Relaxed surfaces of AgGaGeSe4 (I-4)

Miller indices refer to the conventional cell with roughly a = 5.7 Å, c = 10.4 Å. A slab's termination, or an adsorbate's site, needn't be the most stable one. Unless it was free, the lattice is the bulk crystal's, which may come from another functional.

A (101) slab (3 Ag, 3 Ga, 3 Ge and 12 Se atoms), relaxed in r2SCAN+rVV10 with the first 9 atoms held:
21
Lattice="5.7641 0 0 -2.882 5.9714 0 0 0 28.9351" pbc="T T F"
Ag 2.882 3.189 11.639
Se 1.272 1.202 12.248
Ga 0 5.48 12.901
Se -1.389 3.679 13.747
Ge 0 1.799 14.163
Se 1.61 5.833 14.681
Se 1.389 2.451 15.975
Ag 2.882 0.408 16.687
Se -1.61 4.392 17.297
Se 1.548 4.046 7.407
Se 1.482 0.338 8.332
Ga 2.626 2.36 8.638
Ge 0.025 4.616 9.127
Se -1.083 2.554 9.741
Se 1.396 5.27 10.932
Ga -0.021 2.692 17.984
Se 4.359 0.879 18.76
Ge 2.946 5.03 19.292
Se 1.673 3.001 19.698
Ag -0.037 4.29 20.914
Se -1.992 5.669 21.337

A (100) slab (4 Ag, 4 Ga, 4 Ge and 16 Se atoms), relaxed in r2SCAN+rVV10:
28
Lattice="5.7641 0 0 0 10.4598 0 0 0 26.2659" pbc="T T F"
Se 1.141 6.317 6.987
Se 4.429 9.223 7.478
Ga 0.145 7.571 8.576
Ag 2.714 5.776 8.862
Ge 3.25 10.071 9.207
Se 4.206 1.577 10.01
Se 1.521 9.005 10.235
Se 1.352 3.838 10.292
Se 4.481 6.734 10.419
Ag 5.676 0.087 11.641
Ge 0.012 5.209 11.675
Ga 2.846 2.654 11.752
Se 1.412 6.646 12.974
Se 4.508 3.793 13.109
Se 4.139 9.023 13.157
Se 1.47 1.416 13.292
Ga 0.036 7.884 14.514
Ag 2.97 5.317 14.625
Ge 2.87 10.439 14.591
Se 4.165 1.504 15.847
Se 1.361 3.775 16.031
Se 1.53 9.067 15.974
Se 4.44 6.807 16.256
Ge 5.396 4.841 17.059
Ag 0.169 0.546 17.404
Ga 2.737 2.341 17.69
Se 4.217 3.993 18.788
Se 1.741 1.087 19.279

A (121) slab (5 Ag, 5 Ga, 5 Ge and 20 Se atoms), relaxed in r2SCAN+rVV10 with the first 12 atoms held:
35
Lattice="6.6305 0 0 0.8857 10.4703 0 0 0 26.5161" pbc="T T F"
Se 4.803 6.715 11.652
Ge 2.505 6.134 11.807
Se 3.035 0.358 12.206
Ga 1.696 9.889 12.433
Se 2.49 3.916 12.655
Ag 6.631 3.173 13.059
Se 1.314 7.626 13.22
Se 6.423 0.792 14.155
Ge 4.125 0.212 14.31
Se 5.54 4.906 14.709
Ga 3.315 3.966 14.936
Se 4.995 8.464 15.158
Se 5.27 0.896 7.094
Se 5.161 6.623 7.668
Se 1.961 1.89 8.115
Ga 4.31 10.458 8.227
Se 3.526 8.195 8.357
Ge 6.462 1.39 9.058
Se 1.625 5.781 9.625
Ga 5.827 5.57 9.776
Ag 2.962 3.358 9.97
Se 7.419 9.76 10.167
Se 5.541 3.149 10.453
Ag 4.795 9.106 10.49
Se 2.848 1.69 15.657
Ag 2.496 7.788 15.729
Se 2.275 5.333 16.583
Ge 6.597 4.663 16.883
Se 1.458 9.635 17.274
Ga 5.974 8.519 17.44
Ag 4.532 1.488 17.647
Se 6.754 2.629 17.89
Se 5.711 6.318 18.316
Ge 2.786 8.22 18.718
Se 4.661 9.799 18.976

A (114) slab (5 Ag, 5 Ga, 5 Ge and 20 Se atoms), relaxed in r2SCAN+rVV10 with the first 13 atoms held:
35
Lattice="8.1516 0 0 4.0758 9.6851 0 0 0 25.2358" pbc="T T F"
Ge 4.076 5.648 11.401
Ag 8.152 5.648 11.401
Se 8.234 8.276 11.433
Se 3.993 8.013 11.602
Se 1.882 1.506 12.339
Se 6.27 1.367 12.429
Ga 6.114 8.776 12.501
Ag 4.076 2.218 13.601
Ge 8.152 2.218 13.601
Se 4.158 4.846 13.634
Se 8.069 4.583 13.803
Se 10.033 7.761 14.54
Se 6.27 7.622 14.63
Se 8.072 4.159 7.569
Se 6.438 8.353 7.693
Se 10.058 7.889 8.127
Ga 9.38 5.719 8.741
Se 8.279 2.308 9.041
Se 4.197 1.671 9.136
Ag 4.363 8.426 9.065
Ge 8.097 9.005 9.111
Se 5.918 4.972 10.103
Ga 6.169 2.511 10.199
Se 2.224 4.475 10.506
Ga 10.176 5.334 14.631
Ag 4.07 8.302 15.797
Se 8.005 1.374 15.878
Ge 8.154 8.415 15.911
Se 3.758 1.146 16.025
Ga 5.801 2.25 16.186
Se 2.458 4.274 16.762
Ge 4.208 5.919 17.128
Se 6.032 4.32 17.318
Ag 8.425 5.459 17.373
Se 7.971 7.842 18.101
